Relaxed structures: P4/mbm Hf3Si2(110) on I-42d AgAlSe2(101)

3 cells of Hf3Si2(110) on 3 of AgAlSe2(101), with [001] along [1-3-1]; the film is strained by +3.6% and −0.6% in the plane and −0.7% along its normal. The learned potential PET-MAD placed the film on the substrate, for up to three pairs of terminations. DFT then relaxed up to 6 Å on each side of the interface, with the rest of the substrate held and the rest of the film rigid, and the same atoms of each slab alone.

The interface (24 Ag, 24 Al, 54 Hf, 48 Se and 36 Si atoms), relaxed in r2SCAN+rVV10:
186
Lattice="8.9642 6.2045 0 -8.9642 6.2045 0 0 0 48" pbc="T T F"
Se -7.383 6.733 6.603
Se -1.407 6.733 6.603
Se 4.569 6.733 6.603
Se -4.319 4.367 7.427
Se 1.657 4.367 7.427
Se -1.331 10.572 7.427
Al 2.615 2.254 7.712
Al -0.373 8.458 7.712
Al 5.603 8.458 7.712
Al -2.96 6.144 8.263
Al 3.016 6.144 8.263
Al 0.028 12.348 8.263
Se -1.349 1.885 8.85
Se -4.338 8.09 8.85
Se 1.639 8.09 8.85
Ag 0.173 3.979 9.556
Ag -2.815 10.183 9.556
Ag 3.161 10.183 9.556
Se -7.697 5.691 10.283
Se -1.721 5.691 10.283
Se 4.255 5.691 10.283
Ag -5.964 7.609 10.87
Ag 0.012 7.609 10.87
Ag 5.988 7.609 10.87
Se -4.482 3.408 11.773
Se 1.494 3.408 11.773
Se -1.494 9.613 11.773
Al -2.988 5.214 12.237
Al 2.988 5.214 12.237
Al 0 11.418 12.237
Se -1.276 0.92 12.891
Se -4.264 7.125 12.891
Se 1.712 7.125 12.891
Al 0 2.831 13.546
Al -2.988 9.036 13.546
Al 2.988 9.036 13.546
Se -1.494 4.637 14.01
Se 4.482 4.637 14.01
Se 1.494 10.842 14.01
Ag -5.976 6.653 14.855
Ag 0 6.653 14.855
Ag 5.976 6.653 14.855
Se 1.276 2.359 15.51
Se -1.712 8.564 15.51
Se 4.264 8.564 15.51
Ag -2.988 4.27 16.165
Ag 2.988 4.27 16.165
Ag 0 10.475 16.165
Se -4.482 6.286 17.01
Se 1.494 6.286 17.01
Se 7.47 6.286 17.01
Al 0 1.887 17.474
Al -2.988 8.092 17.474
Al 2.988 8.092 17.474
Se -1.276 3.798 18.129
Se 4.7 3.798 18.129
Se 1.712 10.003 18.129
Al -5.976 5.709 18.783
Al 0 5.709 18.783
Al 5.976 5.709 18.783
Se 1.494 1.311 19.247
Se -1.494 7.515 19.247
Se 4.482 7.515 19.247
Ag -2.988 3.326 20.093
Ag 2.988 3.326 20.093
Ag 0 9.531 20.093
Se -4.7 5.237 20.747
Se 1.276 5.237 20.747
Se 7.252 5.237 20.747
Ag 2.909 7.185 21.305
Ag -2.935 7.077 21.391
Ag 0.199 0.804 21.534
Se -1.403 2.831 22.242
Se 1.565 9.246 22.192
Se -4.466 9.026 22.299
Al 5.861 4.765 22.618
Al -0.037 4.769 22.681
Al -5.901 4.802 22.785
Se 4.48 6.567 23.294
Se -1.236 6.746 23.374
Se -7.197 6.621 23.721
Al -3.082 2.199 23.841
Al -0.066 8.804 23.848
Al 3.038 2.424 24.161
Se -1.41 10.723 24.226
Se 1.707 4.402 24.265
Se -4.237 4.189 24.416
Ag -2.323 7.064 25.813
Ag 3.67 5.565 25.87
Ag 0.313 3.097 26.017
Se 0.883 8.895 26.044
Se 6.411 7.706 26.098
Ag -5.867 5.747 26.197
Ag -8.698 6.298 26.545
Ag -2.484 10.557 26.61
Se -5.374 8.531 26.718
Hf -4.077 3.49 27.286
Hf -1.018 5.271 27.544
Hf 2.138 7.268 27.591
Hf 1.964 4.271 28.079
Hf -3.859 6.459 28.134
Hf -0.965 8.409 28.109
Hf 1.857 10.417 28.146
Hf -1.083 2.245 28.194
Hf 5.065 6.469 28.152
Hf -6.976 7.377 28.785
Hf -3.965 9.536 28.894
Hf -1.015 11.525 28.995
Si 3.561 8.521 29.334
Si -2.566 4.289 29.36
Si 0.492 6.357 29.365
Si 2.722 3.257 30.513
Si -7.707 5.362 30.547
Hf 3.031 5.986 30.515
Si -4.745 7.442 30.525
Hf 0.972 8.836 30.54
Si -0.21 1.19 30.568
Hf 0.016 3.91 30.554
Hf -5.027 4.737 30.562
Si 5.722 5.331 30.582
Hf -2.029 6.772 30.552
Hf 6.028 8.038 30.588
Si -1.755 9.476 30.563
Si -2.504 4.322 31.797
Si 0.508 6.366 31.795
Si 3.486 8.454 31.785
Hf -6.96 7.413 32.235
Hf -4.001 9.482 32.243
Hf -0.99 11.546 32.253
Hf -0.997 2.241 33.016
Hf 1.991 4.309 33.016
Hf -3.984 6.381 33.016
Hf 4.979 6.378 33.016
Hf -0.996 8.45 33.016
Hf 1.992 10.518 33.016
Hf -3.986 3.277 33.776
Hf -0.998 5.345 33.776
Hf 1.99 7.413 33.776
Si -8.466 6.379 34.254
Si -5.478 8.447 34.254
Si -2.49 10.515 34.254
Hf 0.959 2.648 35.468
Si -1.749 3.296 35.468
Hf 3.947 4.716 35.468
Si -3.233 5.326 35.471
Si 1.239 5.364 35.468
Hf -5.941 5.973 35.469
Hf 6.936 6.784 35.468
Si -0.245 7.394 35.471
Si 4.227 7.433 35.468
Hf -2.953 8.041 35.469
Si 2.743 9.462 35.471
Hf 0.035 10.11 35.469
Si -8.467 6.381 36.676
Si -5.479 8.449 36.676
Si -2.491 10.517 36.676
Hf -3.986 3.276 37.154
Hf -0.998 5.344 37.154
Hf 1.99 7.412 37.154
Hf -1.001 2.245 37.907
Hf 1.987 4.313 37.907
Hf -3.984 6.376 37.907
Hf 4.975 6.382 37.907
Hf -0.996 8.444 37.907
Hf 1.992 10.512 37.907
Hf -6.976 7.415 38.695
Hf -3.988 9.484 38.695
Hf -1 11.552 38.695
Si -2.493 4.314 39.118
Si 0.495 6.382 39.118
Si 3.483 8.45 39.118
Si -0.237 1.186 40.329
Si 2.751 3.254 40.329
Si 5.739 5.322 40.329
Si -7.735 5.37 40.327
Si -4.747 7.438 40.327
Si -1.759 9.506 40.327
Hf 0.026 3.916 40.362
Hf -5.011 4.709 40.365
Hf 3.014 5.984 40.362
Hf -2.023 6.777 40.365
Hf 6.002 8.052 40.362
Hf 0.965 8.846 40.365
Si -2.49 4.313 41.462
Si 0.498 6.382 41.462
Si 3.486 8.45 41.462

The strained slab of P4/mbm Hf3Si2(110) alone (54 Hf and 36 Si atoms), relaxed in r2SCAN+rVV10:
90
Lattice="8.9642 6.2045 0 -8.9642 6.2045 0 0 0 28" pbc="T T F"
Hf -3.976 3.273 6.998
Hf -0.988 5.341 6.998
Hf 2 7.41 6.998
Hf -1.03 2.281 7.642
Hf 1.958 4.349 7.642
Hf -3.933 6.33 7.642
Hf 4.946 6.417 7.642
Hf -0.945 8.399 7.642
Hf 2.043 10.467 7.642
Hf -6.964 7.409 8.419
Hf -3.976 9.477 8.419
Hf -0.988 11.545 8.419
Si -2.482 4.306 8.894
Si 0.506 6.374 8.894
Si 3.494 8.442 8.894
Si -0.253 1.202 10.041
Si 2.736 3.27 10.041
Si -7.699 5.342 10.041
Si 5.724 5.338 10.041
Si -4.711 7.41 10.041
Si -1.723 9.478 10.041
Hf 0.041 3.905 10.067
Hf -5.005 4.707 10.068
Hf 3.03 5.973 10.067
Hf -2.017 6.775 10.068
Hf 6.018 8.041 10.067
Hf 0.971 8.843 10.068
Si -2.482 4.306 11.309
Si 0.506 6.374 11.309
Si 3.494 8.442 11.309
Hf -6.964 7.408 11.744
Hf -3.976 9.476 11.744
Hf -0.988 11.544 11.744
Hf -0.988 2.236 12.527
Hf 2 4.304 12.527
Hf -3.975 6.376 12.527
Hf 4.988 6.372 12.527
Hf -0.987 8.444 12.527
Hf 2.001 10.512 12.527
Hf -3.977 3.272 13.287
Hf -0.989 5.34 13.287
Hf 1.999 7.408 13.287
Si -8.457 6.373 13.766
Si -5.469 8.442 13.766
Si -2.481 10.51 13.766
Hf 0.968 2.643 14.98
Si -1.74 3.291 14.979
Hf 3.956 4.711 14.98
Si -3.224 5.32 14.982
Si 1.248 5.359 14.979
Hf -5.932 5.968 14.98
Hf 6.944 6.779 14.98
Si -0.236 7.389 14.982
Si 4.236 7.427 14.979
Hf -2.944 8.036 14.98
Si 2.752 9.457 14.982
Hf 0.044 10.104 14.98
Si -8.458 6.375 16.187
Si -5.47 8.443 16.187
Si -2.482 10.511 16.187
Hf -3.977 3.271 16.666
Hf -0.989 5.339 16.666
Hf 1.999 7.407 16.666
Hf -0.992 2.24 17.418
Hf 1.996 4.308 17.418
Hf -3.975 6.37 17.418
Hf 4.984 6.376 17.418
Hf -0.987 8.438 17.418
Hf 2.001 10.507 17.418
Hf -6.967 7.41 18.207
Hf -3.979 9.478 18.207
Hf -0.991 11.546 18.207
Si -2.484 4.308 18.63
Si 0.504 6.376 18.63
Si 3.492 8.444 18.63
Si -0.228 1.181 19.841
Si 2.76 3.249 19.841
Si 5.748 5.317 19.841
Si -7.726 5.364 19.839
Si -4.738 7.432 19.839
Si -1.75 9.501 19.839
Hf 0.035 3.91 19.873
Hf -5.002 4.704 19.876
Hf 3.023 5.978 19.873
Hf -2.014 6.772 19.876
Hf 6.011 8.046 19.873
Hf 0.974 8.84 19.876
Si -2.481 4.308 20.973
Si 0.507 6.376 20.973
Si 3.495 8.444 20.973

The interface (24 Ag, 24 Al, 54 Hf, 48 Se and 36 Si atoms), relaxed in r2SCAN+rVV10:
186
Lattice="8.9642 6.2045 0 -8.9642 6.2045 0 0 0 48" pbc="T T F"
Se -2.108 2.917 6.754
Se 3.868 2.917 6.754
Se 0.88 9.122 6.754
Ag -0.241 1.438 7.35
Ag -3.229 7.642 7.35
Ag 2.747 7.642 7.35
Ag -0.334 4.197 8.127
Ag 5.642 4.197 8.127
Ag 2.654 10.402 8.127
Se -7.333 6.631 8.614
Se -1.357 6.631 8.614
Se 4.619 6.631 8.614
Al -2.907 2.38 8.898
Al 3.069 2.38 8.898
Al 0.081 8.584 8.898
Se -4.24 4.245 9.677
Se 1.736 4.245 9.677
Se -1.252 10.45 9.677
Al -2.987 6.187 10.321
Al 2.989 6.187 10.321
Al 0.001 12.392 10.321
Se -1.502 1.778 10.776
Se -4.49 7.982 10.776
Se 1.486 7.982 10.776
Ag 0 3.775 11.622
Ag -2.988 9.979 11.622
Ag 2.988 9.979 11.622
Se -7.688 5.686 12.277
Se -1.712 5.686 12.277
Se 4.264 5.686 12.277
Ag -5.976 7.597 12.931
Ag 0 7.597 12.931
Ag 5.976 7.597 12.931
Se -4.482 3.408 13.777
Se 1.494 3.408 13.777
Se -1.494 9.613 13.777
Al -2.988 5.214 14.241
Al 2.988 5.214 14.241
Al 0 11.418 14.241
Se -1.276 0.92 14.895
Se -4.264 7.125 14.895
Se 1.712 7.125 14.895
Al 0 2.831 15.55
Al -2.988 9.036 15.55
Al 2.988 9.036 15.55
Se -1.494 4.637 16.014
Se 4.482 4.637 16.014
Se 1.494 10.842 16.014
Ag -5.976 6.653 16.859
Ag 0 6.653 16.859
Ag 5.976 6.653 16.859
Se 1.276 2.359 17.514
Se -1.712 8.564 17.514
Se 4.264 8.564 17.514
Ag -2.988 4.27 18.169
Ag 2.988 4.27 18.169
Ag 0 10.475 18.169
Se -4.482 6.286 19.014
Se 1.494 6.286 19.014
Se 7.47 6.286 19.014
Al 0 1.887 19.478
Al -2.988 8.092 19.478
Al 2.988 8.092 19.478
Se -1.276 3.798 20.133
Se 4.7 3.798 20.133
Se 1.712 10.003 20.133
Al -5.976 5.709 20.788
Al 0 5.709 20.788
Al 5.976 5.709 20.788
Se 1.494 1.311 21.251
Se -1.494 7.515 21.251
Se 4.482 7.515 21.251
Ag -3.153 3.46 21.894
Ag 2.844 3.493 22.109
Ag 0.176 9.449 22.337
Se 7.383 5.333 22.715
Se -4.727 5.352 22.742
Se 0.955 5.215 22.875
Ag 3.34 6.294 23.238
Ag -2.602 6.909 23.536
Ag 0.606 1.305 23.839
Se -4.395 8.88 23.995
Se -1.897 2.897 24.121
Se 2.123 8.575 24.141
Al -1.032 5.173 24.385
Al 6.137 4.401 24.554
Al -5.599 4.296 24.672
Al 7.402 7.028 25.254
Se 1.373 3.294 25.632
Se 4.191 5.573 25.653
Se -7.242 5.611 25.793
Al -3.726 7.225 25.783
Se -1.052 9.597 25.901
Al 2.002 8.265 26.539
Se -4.034 4.133 26.648
Se -0.807 6.236 26.759
Hf 3.688 3.151 27.005
Hf 0.571 1.273 27.258
Hf 6.476 5.35 27.279
Hf -5.474 6.277 27.845
Hf -2.412 2.166 27.862
Hf 0.694 4.299 27.946
Hf -2.341 8.425 27.918
Hf 0.535 10.47 27.87
Hf 3.54 6.295 28.021
Hf -2.414 5.252 28.696
Hf 3.524 9.374 28.741
Hf 0.642 7.351 28.781
Si 2.173 2.193 29.101
Si 5.034 4.183 29.139
Si 8.069 6.307 29.125
Hf -0.431 2.574 30.294
Si -3.157 3.211 30.335
Hf -7.338 5.929 30.319
Hf 5.532 6.698 30.329
Hf -4.346 7.941 30.337
Hf -1.38 10.039 30.339
Hf 2.547 4.637 30.382
Si -4.65 5.251 30.351
Si -0.169 5.284 30.374
Si -1.656 7.31 30.373
Si 2.821 7.355 30.408
Si 1.317 9.432 30.378
Si 2.079 2.165 31.573
Si 5.071 4.231 31.58
Si 8.051 6.32 31.574
Hf -2.407 5.259 32.039
Hf 0.583 7.352 32.064
Hf 3.566 9.411 32.059
Hf -2.402 2.169 32.811
Hf 0.586 4.237 32.811
Hf -5.391 6.302 32.811
Hf 3.574 6.306 32.811
Hf -2.403 8.37 32.811
Hf 0.586 10.438 32.811
Hf 0.584 1.133 33.571
Hf 3.572 3.201 33.571
Hf 6.561 5.269 33.571
Si -3.896 4.235 34.05
Si -0.908 6.303 34.05
Si 2.08 8.371 34.05
Si 1.337 3.182 35.266
Hf -1.37 3.829 35.264
Hf -6.422 4.64 35.264
Si 4.325 5.25 35.266
Hf 1.618 5.897 35.264
Hf -3.434 6.708 35.264
Si 7.313 7.318 35.266
Si -6.142 7.357 35.263
Hf 4.606 7.965 35.264
Hf -0.446 8.777 35.264
Si -3.154 9.425 35.263
Si -0.166 11.493 35.263
Si -3.896 4.237 36.471
Si -0.908 6.305 36.471
Si 2.08 8.373 36.471
Hf 0.585 1.132 36.95
Hf 3.573 3.2 36.95
Hf 6.561 5.268 36.95
Hf -2.402 2.163 37.702
Hf 0.586 4.232 37.702
Hf -5.395 6.306 37.702
Hf 3.574 6.3 37.702
Hf -2.407 8.374 37.702
Hf 0.581 10.442 37.702
Hf -2.405 5.271 38.491
Hf 0.583 7.34 38.491
Hf 3.571 9.408 38.491
Si 2.078 2.17 38.913
Si 5.066 4.238 38.913
Si 8.054 6.306 38.913
Si -3.165 3.226 40.123
Si -4.631 5.247 40.125
Si -0.177 5.294 40.123
Si -1.643 7.315 40.125
Si 2.812 7.362 40.123
Si 1.345 9.383 40.125
Hf -0.441 2.565 40.16
Hf 2.548 4.633 40.16
Hf -7.356 5.908 40.157
Hf 5.535 6.702 40.16
Hf -4.368 7.976 40.157
Hf -1.379 10.044 40.157
Si 2.081 2.169 41.257
Si 5.069 4.238 41.257
Si 8.057 6.306 41.257

The interface (24 Ag, 24 Al, 54 Hf, 48 Se and 36 Si atoms), relaxed in r2SCAN+rVV10:
186
Lattice="8.9642 6.2045 0 -8.9642 6.2045 0 0 0 48" pbc="T T F"
Se -7.383 6.733 6.87
Se -1.407 6.733 6.87
Se 4.569 6.733 6.87
Se -4.319 4.367 7.694
Se 1.657 4.367 7.694
Se -1.331 10.572 7.694
Al 2.615 2.254 7.979
Al -0.373 8.458 7.979
Al 5.603 8.458 7.979
Al -2.96 6.144 8.531
Al 3.016 6.144 8.531
Al 0.028 12.348 8.531
Se -1.349 1.885 9.118
Se -4.338 8.09 9.118
Se 1.639 8.09 9.118
Ag 0.173 3.979 9.823
Ag -2.815 10.183 9.823
Ag 3.161 10.183 9.823
Se -7.697 5.691 10.55
Se -1.721 5.691 10.55
Se 4.255 5.691 10.55
Ag -5.964 7.609 11.137
Ag 0.012 7.609 11.137
Ag 5.988 7.609 11.137
Se -4.482 3.408 12.04
Se 1.494 3.408 12.04
Se -1.494 9.613 12.04
Al -2.988 5.214 12.504
Al 2.988 5.214 12.504
Al 0 11.418 12.504
Se -1.276 0.92 13.159
Se -4.264 7.125 13.159
Se 1.712 7.125 13.159
Al 0 2.831 13.813
Al -2.988 9.036 13.813
Al 2.988 9.036 13.813
Se -1.494 4.637 14.277
Se 4.482 4.637 14.277
Se 1.494 10.842 14.277
Ag -5.976 6.653 15.123
Ag 0 6.653 15.123
Ag 5.976 6.653 15.123
Se 1.276 2.359 15.777
Se -1.712 8.564 15.777
Se 4.264 8.564 15.777
Ag -2.988 4.27 16.432
Ag 2.988 4.27 16.432
Ag 0 10.475 16.432
Se -4.482 6.286 17.278
Se 1.494 6.286 17.278
Se 7.47 6.286 17.278
Al 0 1.887 17.741
Al -2.988 8.092 17.741
Al 2.988 8.092 17.741
Se -1.276 3.798 18.396
Se 4.7 3.798 18.396
Se 1.712 10.003 18.396
Al -5.976 5.709 19.051
Al 0 5.709 19.051
Al 5.976 5.709 19.051
Se 1.494 1.311 19.515
Se -1.494 7.515 19.515
Se 4.482 7.515 19.515
Ag -2.988 3.326 20.36
Ag 2.988 3.326 20.36
Ag 0 9.531 20.36
Se -4.7 5.237 21.015
Se 1.276 5.237 21.015
Se 7.252 5.237 21.015
Ag 2.855 7.226 21.547
Ag 0.087 0.872 21.713
Ag -2.895 7.096 21.744
Se -1.431 2.924 22.495
Se 1.481 9.212 22.477
Se -4.489 9.062 22.615
Al 5.946 4.737 22.939
Al -5.994 4.812 22.977
Al -0.016 4.792 22.997
Se 4.692 6.741 23.392
Se -7.358 6.587 23.802
Se -1.319 6.634 23.852
Al -3.068 2.458 24.153
Al -0.016 8.612 24.247
Al 2.982 2.243 24.429
Se -4.248 4.485 24.573
Se -1.392 10.56 24.631
Se 1.565 4.144 24.661
Ag 3.756 5.928 25.62
Se 1.645 7.974 25.864
Ag 0.412 12.027 26.294
Ag 2.865 10.294 26.393
Se -2.469 2.092 26.498
Ag -1.924 6.285 26.591
Se -5.292 7.786 26.73
Ag 6.252 4.957 26.898
Ag 1.362 4.807 27.146
Si 3.905 5.047 27.839
Si 0.639 7.21 27.83
Si -1.802 8.974 27.814
Hf -3.552 4.051 28.109
Hf -0.487 1.964 28.244
Hf -6.539 6.09 28.321
Hf 2.549 2.935 28.938
Hf 5.375 7.142 28.86
Hf -3.528 7.161 28.852
Hf 2.431 9.154 28.908
Hf -0.476 11.233 28.923
Hf -0.726 5.127 28.97
Hf 5.494 4.026 29.741
Hf 2.413 6.113 29.751
Hf -0.517 8.206 29.938
Si -2.076 3.002 30.111
Si -4.971 5.052 30.149
Si 0.952 0.959 30.188
Hf 7.374 6.752 31.337
Hf 1.435 10.88 31.342
Hf 0.452 3.381 31.377
Si 3.177 4.03 31.384
Hf -2.517 5.455 31.396
Si 0.194 6.076 31.416
Si 4.684 6.091 31.37
Hf -5.481 7.515 31.37
Si -2.812 8.167 31.424
Si 1.737 8.158 31.423
Hf 4.411 8.793 31.358
Si -1.282 10.272 31.426
Si 0.939 0.925 32.623
Si -2.05 2.982 32.605
Si -5.028 5.056 32.62
Hf 5.426 4.034 33.1
Hf 2.443 6.089 33.098
Hf -0.545 8.168 33.116
Hf 2.441 2.997 33.854
Hf -0.547 5.065 33.854
Hf -3.535 7.133 33.854
Hf 5.429 7.129 33.854
Hf 2.441 9.197 33.854
Hf -0.547 11.265 33.854
Hf -0.546 1.96 34.614
Hf -3.534 4.029 34.614
Hf -6.522 6.097 34.614
Si 3.935 5.062 35.092
Si 0.947 7.13 35.092
Si -2.041 9.199 35.092
Si 1.69 1.941 36.308
Si -2.783 1.98 36.305
Si -5.771 4.048 36.305
Si -1.298 4.009 36.308
Hf 1.409 4.657 36.306
Hf 6.461 5.468 36.306
Si -8.759 6.116 36.305
Si -4.287 6.077 36.308
Hf -1.579 6.725 36.306
Hf 3.473 7.536 36.306
Hf -4.567 8.793 36.306
Hf 0.485 9.604 36.306
Si 3.935 5.064 37.525
Si 0.947 7.132 37.525
Si -2.041 9.2 37.525
Hf -0.546 1.959 38.022
Hf -3.534 4.027 38.022
Hf -6.522 6.095 38.022
Hf 2.437 2.985 38.738
Hf -0.551 5.053 38.738
Hf -3.539 7.121 38.738
Hf 5.436 7.14 38.737
Hf 2.448 9.208 38.737
Hf -0.54 11.276 38.737
Hf 5.431 4.029 39.564
Hf 2.443 6.098 39.564
Hf -0.545 8.166 39.564
Si 0.948 0.925 40.11
Si -2.04 2.993 40.11
Si -5.028 5.061 40.11
Hf 0.546 3.463 41.052
Hf -2.442 5.531 41.052
Hf 7.329 6.662 41.051
Hf -5.43 7.599 41.052
Hf 4.341 8.73 41.051
Hf 1.353 10.798 41.051
Si 3.19 4.034 41.188
Si 0.202 6.102 41.188
Si 4.685 6.09 41.19
Si -2.786 8.17 41.188
Si 1.697 8.159 41.19
Si -1.291 10.227 41.19

The strained slab of P4/mbm Hf3Si2(110) alone (54 Hf and 36 Si atoms), relaxed in r2SCAN+rVV10:
90
Lattice="8.9642 6.2045 0 -8.9642 6.2045 0 0 0 26.88" pbc="T T F"
Si 3.903 5.06 6.723
Si 0.915 7.128 6.723
Si -2.073 9.196 6.723
Hf -0.578 1.958 7.186
Hf -3.566 4.026 7.186
Hf -6.554 6.094 7.186
Hf 2.397 3.002 7.849
Hf -0.591 5.07 7.849
Hf -3.579 7.138 7.849
Hf 5.409 7.117 7.849
Hf 2.421 9.185 7.849
Hf -0.567 11.253 7.849
Hf 5.398 4.026 8.693
Hf 2.409 6.094 8.693
Hf -0.579 8.162 8.693
Si 0.915 0.923 9.096
Si -2.073 2.991 9.096
Si -5.061 5.059 9.096
Hf 0.45 3.389 10.31
Si 3.137 4.016 10.329
Hf -2.538 5.458 10.31
Si 0.149 6.085 10.329
Si 4.669 6.103 10.329
Hf 7.356 6.729 10.31
Hf -5.526 7.526 10.31
Si -2.839 8.153 10.329
Si 1.681 8.171 10.329
Hf 4.368 8.797 10.31
Si -1.307 10.239 10.329
Hf 1.38 10.866 10.31
Si 0.916 0.923 11.55
Si -2.072 2.991 11.55
Si -5.061 5.059 11.55
Hf 5.397 4.025 12.024
Hf 2.409 6.093 12.024
Hf -0.579 8.162 12.024
Hf 2.409 2.993 12.786
Hf -0.579 5.062 12.786
Hf -3.568 7.13 12.786
Hf 5.397 7.126 12.786
Hf 2.409 9.194 12.786
Hf -0.579 11.262 12.786
Hf -0.578 1.957 13.546
Hf -3.566 4.025 13.546
Hf -6.554 6.093 13.546
Si 3.903 5.059 14.024
Si 0.915 7.127 14.024
Si -2.073 9.195 14.024
Si 1.658 1.938 15.241
Si -2.815 1.977 15.237
Si -5.803 4.045 15.237
Si -1.331 4.006 15.241
Hf 1.377 4.653 15.238
Hf 6.429 5.464 15.238
Si -8.791 6.113 15.237
Si -4.318 6.074 15.241
Hf -1.611 6.721 15.238
Hf 3.441 7.533 15.238
Hf -4.599 8.79 15.238
Hf 0.453 9.601 15.238
Si 3.903 5.061 16.457
Si 0.915 7.129 16.457
Si -2.074 9.197 16.457
Hf -0.578 1.956 16.954
Hf -3.566 4.024 16.954
Hf -6.554 6.092 16.954
Hf 2.405 2.982 17.671
Hf -0.583 5.05 17.671
Hf -3.571 7.118 17.671
Hf 5.404 7.137 17.669
Hf 2.416 9.205 17.669
Hf -0.572 11.273 17.669
Hf 5.399 4.026 18.496
Hf 2.411 6.094 18.496
Hf -0.577 8.162 18.496
Si 0.916 0.922 19.042
Si -2.072 2.99 19.042
Si -5.06 5.058 19.042
Hf 0.514 3.46 19.984
Hf -2.474 5.528 19.984
Hf 7.297 6.659 19.983
Hf -5.462 7.596 19.984
Hf 4.309 8.727 19.983
Hf 1.321 10.795 19.983
Si 3.158 4.03 20.12
Si 0.17 6.099 20.12
Si 4.653 6.087 20.122
Si -2.818 8.167 20.12
Si 1.665 8.155 20.122
Si -1.323 10.224 20.122
